Relaxed structures from a DFT study of IrO2 (P42/mnm); rutile-type structure, in tension along [100]

They can include metastable forms, forms that only their symmetry keeps from distorting, and reference structures, such as a clean host or a free molecule. Many lattices were held, and may come from another functional.

The crystal (IrO2), relaxed in r2SCAN with the lattice free:
{"group": "P4_2/mnm", "cell": {"a": 4.488, "c": 3.161}, "sites": [["Ir", "2a", 0, 0, 0], ["O", "4f", 0.1914, 0.8086, 0.5]]}

The crystal (IrO2), relaxed in r2SCAN with its tensile strain held at 1% and its other strains free:
{"group": "Pnnm", "cell": {"a": 4.453, "b": 4.533, "c": 3.159}, "sites": [["Ir", "2a", 0, 0, 0], ["O", "4g", 0.1931, 0.81, 0.5]]}

The crystal (IrO2), relaxed in r2SCAN with its tensile strain held at 2.5% and its other strains free:
{"group": "Pnnm", "cell": {"a": 4.399, "b": 4.6, "c": 3.156}, "sites": [["Ir", "2a", 0, 0, 0], ["O", "4g", 0.196, 0.8122, 0.5]]}

The crystal (IrO2), relaxed in r2SCAN with its tensile strain held at 5% and its other strains free:
{"group": "Pnnm", "cell": {"a": 4.308, "b": 4.712, "c": 3.15}, "sites": [["Ir", "2a", 0, 0, 0], ["O", "4g", 0.2005, 0.8153, 0.5]]}

The crystal (IrO2), relaxed in r2SCAN with its tensile strain held at 7.5% and its other strains free:
{"group": "Pnnm", "cell": {"a": 4.218, "b": 4.825, "c": 3.144}, "sites": [["Ir", "2a", 0, 0, 0], ["O", "4g", 0.205, 0.8178, 0.5]]}

The crystal (IrO2), relaxed in r2SCAN with its tensile strain held at 10% and its other strains free:
{"group": "Pnnm", "cell": {"a": 4.129, "b": 4.937, "c": 3.138}, "sites": [["Ir", "2a", 0, 0, 0], ["O", "4g", 0.2093, 0.8198, 0.5]]}

The crystal (IrO2), relaxed in r2SCAN with its tensile strain held at 12.5% and its other strains free:
{"group": "Pnnm", "cell": {"a": 4.049, "b": 5.049, "c": 3.131}, "sites": [["Ir", "2a", 0, 0, 0], ["O", "4g", 0.213, 0.821, 0.5]]}

The crystal (IrO2), relaxed in r2SCAN with its tensile strain held at 15% and its other strains free:
{"group": "Pnnm", "cell": {"a": 3.976, "b": 5.161, "c": 3.124}, "sites": [["Ir", "2a", 0, 0, 0], ["O", "4g", 0.2154, 0.8214, 0.5]]}

The crystal (IrO2), relaxed in r2SCAN with its tensile strain held at 17.5% and its other strains free:
{"group": "Pnnm", "cell": {"a": 3.903, "b": 5.273, "c": 3.118}, "sites": [["Ir", "2a", 0, 0, 0], ["O", "4g", 0.2187, 0.8225, 0.5]]}

The crystal (IrO2), relaxed in r2SCAN with its tensile strain held at 20% and its other strains free:
{"group": "Pnnm", "cell": {"a": 3.843, "b": 5.386, "c": 3.111}, "sites": [["Ir", "2a", 0, 0, 0], ["O", "4g", 0.2197, 0.8226, 0.5]]}

The crystal (IrO2), relaxed in r2SCAN with its tensile strain held at 22.5% and its other strains free:
{"group": "Pnnm", "cell": {"a": 3.784, "b": 5.498, "c": 3.106}, "sites": [["Ir", "2a", 0, 0, 0], ["O", "4g", 0.2213, 0.8236, 0.5]]}

The crystal (IrO2), relaxed in r2SCAN with its tensile strain held at 25% and its other strains free:
{"group": "Pnnm", "cell": {"a": 3.734, "b": 5.61, "c": 3.101}, "sites": [["Ir", "2a", 0, 0, 0], ["O", "4g", 0.2205, 0.8233, 0.5]]}

The crystal (IrO2), relaxed in r2SCAN with its tensile strain held at 27.5% and its other strains free:
{"group": "Pnnm", "cell": {"a": 3.678, "b": 5.722, "c": 3.098}, "sites": [["Ir", "2a", 0, 0, 0], ["O", "4g", 0.222, 0.8258, 0.5]]}

The crystal (IrO2), relaxed in r2SCAN with its tensile strain held at 30% and its other strains free:
{"group": "Pnnm", "cell": {"a": 3.624, "b": 5.834, "c": 3.098}, "sites": [["Ir", "2a", 0, 0, 0], ["O", "4g", 0.2212, 0.8276, 0.5]]}

The crystal (IrO2), relaxed in r2SCAN with its tensile strain held at 35% and its other strains free:
{"group": "Pnnm", "cell": {"a": 3.525, "b": 6.059, "c": 3.102}, "sites": [["Ir", "2a", 0, 0, 0], ["O", "4g", 0.2152, 0.8324, 0.5]]}

The crystal (IrO2), relaxed in r2SCAN with its tensile strain held at 37.5% and its other strains free:
{"group": "Pnnm", "cell": {"a": 3.481, "b": 6.171, "c": 3.103}, "sites": [["Ir", "2a", 0, 0, 0], ["O", "4g", 0.2108, 0.8362, 0.5]]}

The crystal (IrO2), relaxed in r2SCAN with its tensile strain held at 32.5% and its other strains free:
{"group": "Pnnm", "cell": {"a": 3.575, "b": 5.947, "c": 3.101}, "sites": [["Ir", "2a", 0, 0, 0], ["O", "4g", 0.2173, 0.83, 0.5]]}

The crystal (IrO2), relaxed in PBEsol with the lattice free:
{"group": "P4_2/mnm", "cell": {"a": 4.473, "c": 3.154}, "sites": [["Ir", "2a", 0, 0, 0], ["O", "4f", 0.1912, 0.8088, 0.5]]}

The crystal (IrO2), relaxed in PBEsol with its tensile strain held at 1% and its other strains free:
{"group": "Pnnm", "cell": {"a": 4.437, "b": 4.518, "c": 3.152}, "sites": [["Ir", "2a", 0, 0, 0], ["O", "4g", 0.1929, 0.8102, 0.5]]}

The crystal (IrO2), relaxed in PBEsol with its tensile strain held at 2.5% and its other strains free:
{"group": "Pnnm", "cell": {"a": 4.383, "b": 4.585, "c": 3.149}, "sites": [["Ir", "2b", 0, 0, 0.5], ["O", "4g", 0.1954, 0.8121, 0]]}

The crystal (IrO2), relaxed in PBEsol with its tensile strain held at 5% and its other strains free:
{"group": "Pnnm", "cell": {"a": 4.292, "b": 4.696, "c": 3.143}, "sites": [["Ir", "2a", 0, 0, 0], ["O", "4g", 0.1999, 0.8151, 0.5]]}

The crystal (IrO2), relaxed in PBEsol with its tensile strain held at 7.5% and its other strains free:
{"group": "Pnnm", "cell": {"a": 4.2, "b": 4.808, "c": 3.137}, "sites": [["Ir", "2a", 0, 0, 0], ["O", "4g", 0.2043, 0.8176, 0.5]]}

The crystal (IrO2), relaxed in PBEsol with its tensile strain held at 10% and its other strains free:
{"group": "Pnnm", "cell": {"a": 4.109, "b": 4.92, "c": 3.131}, "sites": [["Ir", "2a", 0, 0, 0], ["O", "4g", 0.2087, 0.8196, 0.5]]}

The crystal (IrO2), relaxed in PBEsol with its tensile strain held at 12.5% and its other strains free:
{"group": "Pnnm", "cell": {"a": 4.026, "b": 5.032, "c": 3.125}, "sites": [["Ir", "2a", 0, 0, 0], ["O", "4g", 0.2126, 0.821, 0.5]]}

The crystal (IrO2), relaxed in PBEsol with its tensile strain held at 15% and its other strains free:
{"group": "Pnnm", "cell": {"a": 3.948, "b": 5.144, "c": 3.118}, "sites": [["Ir", "2a", 0, 0, 0], ["O", "4g", 0.2156, 0.8216, 0.5]]}

The crystal (IrO2), relaxed in PBEsol with its tensile strain held at 17.5% and its other strains free:
{"group": "Pnnm", "cell": {"a": 3.874, "b": 5.256, "c": 3.111}, "sites": [["Ir", "2a", 0, 0, 0], ["O", "4g", 0.2185, 0.8225, 0.5]]}

The crystal (IrO2), relaxed in PBEsol with its tensile strain held at 20% and its other strains free:
{"group": "Pnnm", "cell": {"a": 3.812, "b": 5.367, "c": 3.105}, "sites": [["Ir", "2a", 0, 0, 0], ["O", "4g", 0.2196, 0.8225, 0.5]]}

The crystal (IrO2), relaxed in PBEsol with its tensile strain held at 22.5% and its other strains free:
{"group": "Pnnm", "cell": {"a": 3.749, "b": 5.479, "c": 3.099}, "sites": [["Ir", "2a", 0, 0, 0], ["O", "4g", 0.2208, 0.8233, 0.5]]}

The crystal (IrO2), relaxed in PBEsol with its tensile strain held at 25% and its other strains free:
{"group": "Pnnm", "cell": {"a": 3.696, "b": 5.591, "c": 3.095}, "sites": [["Ir", "2a", 0, 0, 0], ["O", "4g", 0.2203, 0.8231, 0.5]]}

The crystal (IrO2), relaxed in PBEsol with its tensile strain held at 27.5% and its other strains free:
{"group": "Pnnm", "cell": {"a": 3.637, "b": 5.703, "c": 3.092}, "sites": [["Ir", "2b", 0, 0, 0.5], ["O", "4g", 0.2215, 0.8254, 0]]}

The crystal (IrO2), relaxed in PBEsol with its tensile strain held at 32.5% and its other strains free:
{"group": "Pnnm", "cell": {"a": 3.512, "b": 5.926, "c": 3.099}, "sites": [["Ir", "2a", 0, 0, 0], ["O", "4g", 0.218, 0.8308, 0.5]]}

The crystal (IrO2), relaxed in PBEsol with its tensile strain held at 35% and its other strains free:
{"group": "Pnnm", "cell": {"a": 3.453, "b": 6.038, "c": 3.104}, "sites": [["Ir", "2a", 0, 0, 0], ["O", "4g", 0.2135, 0.8335, 0.5]]}

The crystal (IrO2), relaxed in PBEsol with its tensile strain held at 30% and its other strains free:
{"group": "Pnnm", "cell": {"a": 3.574, "b": 5.815, "c": 3.096}, "sites": [["Ir", "2a", 0, 0, 0], ["O", "4g", 0.2191, 0.8273, 0.5]]}

The crystal (IrO2), relaxed in RPBE with the lattice free:
{"group": "P4_2/mnm", "cell": {"a": 4.567, "c": 3.192}, "sites": [["Ir", "2a", 0, 0, 0], ["O", "4f", 0.1919, 0.8081, 0.5]]}

The crystal (IrO2), relaxed in RPBE with its tensile strain held at 1% and its other strains free:
{"group": "Pnnm", "cell": {"a": 4.534, "b": 4.613, "c": 3.189}, "sites": [["Ir", "2a", 0, 0, 0], ["O", "4g", 0.1933, 0.8093, 0.5]]}

The crystal (IrO2), relaxed in RPBE with its tensile strain held at 2.5% and its other strains free:
{"group": "Pnnm", "cell": {"a": 4.484, "b": 4.681, "c": 3.185}, "sites": [["Ir", "2a", 0, 0, 0], ["O", "4g", 0.1956, 0.811, 0.5]]}

The crystal (IrO2), relaxed in RPBE with its tensile strain held at 5% and its other strains free:
{"group": "Pnnm", "cell": {"a": 4.401, "b": 4.796, "c": 3.178}, "sites": [["Ir", "2a", 0, 0, 0], ["O", "4g", 0.1995, 0.8135, 0.5]]}

The crystal (IrO2), relaxed in RPBE with its tensile strain held at 7.5% and its other strains free:
{"group": "Pnnm", "cell": {"a": 4.319, "b": 4.91, "c": 3.171}, "sites": [["Ir", "2a", 0, 0, 0], ["O", "4g", 0.2031, 0.8154, 0.5]]}

The crystal (IrO2), relaxed in RPBE with its tensile strain held at 10% and its other strains free:
{"group": "Pnnm", "cell": {"a": 4.239, "b": 5.024, "c": 3.164}, "sites": [["Ir", "2a", 0, 0, 0], ["O", "4g", 0.2069, 0.8175, 0.5]]}

The crystal (IrO2), relaxed in RPBE with its tensile strain held at 12.5% and its other strains free:
{"group": "Pnnm", "cell": {"a": 4.165, "b": 5.138, "c": 3.157}, "sites": [["Ir", "2b", 0, 0, 0.5], ["O", "4g", 0.2104, 0.8192, 0]]}

The crystal (IrO2), relaxed in RPBE with its tensile strain held at 15% and its other strains free:
{"group": "Pnnm", "cell": {"a": 4.097, "b": 5.252, "c": 3.15}, "sites": [["Ir", "2a", 0, 0, 0], ["O", "4g", 0.2131, 0.8202, 0.5]]}

The crystal (IrO2), relaxed in RPBE with its tensile strain held at 17.5% and its other strains free:
{"group": "Pnnm", "cell": {"a": 4.035, "b": 5.366, "c": 3.142}, "sites": [["Ir", "2b", 0, 0, 0.5], ["O", "4g", 0.2149, 0.8206, 0]]}

The crystal (IrO2), relaxed in RPBE with its tensile strain held at 20% and its other strains free:
{"group": "Pnnm", "cell": {"a": 3.98, "b": 5.481, "c": 3.135}, "sites": [["Ir", "2a", 0, 0, 0], ["O", "4g", 0.2165, 0.8219, 0.5]]}

The crystal (IrO2), relaxed in RPBE with its tensile strain held at 22.5% and its other strains free:
{"group": "Pnnm", "cell": {"a": 3.932, "b": 5.595, "c": 3.129}, "sites": [["Ir", "2b", 0, 0, 0.5], ["O", "4g", 0.2169, 0.8227, 0]]}

The crystal (IrO2), relaxed in RPBE with its tensile strain held at 25% and its other strains free:
{"group": "Pnnm", "cell": {"a": 3.889, "b": 5.709, "c": 3.124}, "sites": [["Ir", "2a", 0, 0, 0], ["O", "4g", 0.2172, 0.825, 0.5]]}

The crystal (IrO2), relaxed in RPBE with its tensile strain held at 30% and its other strains free:
{"group": "Pnnm", "cell": {"a": 3.833, "b": 5.937, "c": 3.114}, "sites": [["Ir", "2b", 0, 0, 0.5], ["O", "4g", 0.2146, 0.8315, 0]]}

The crystal (IrO2), relaxed in RPBE with its tensile strain held at 27.5% and its other strains free:
{"group": "Pnnm", "cell": {"a": 3.86, "b": 5.823, "c": 3.12}, "sites": [["Ir", "2b", 0, 0, 0.5], ["O", "4g", 0.2149, 0.8275, 0]]}

The crystal (IrO2), relaxed in RPBE with its tensile strain held at 32.5% and its other strains free:
{"group": "Pnnm", "cell": {"a": 3.845, "b": 6.051, "c": 3.104}, "sites": [["Ir", "2b", 0, 0, 0.5], ["O", "4g", 0.2126, 0.8367, 0]]}
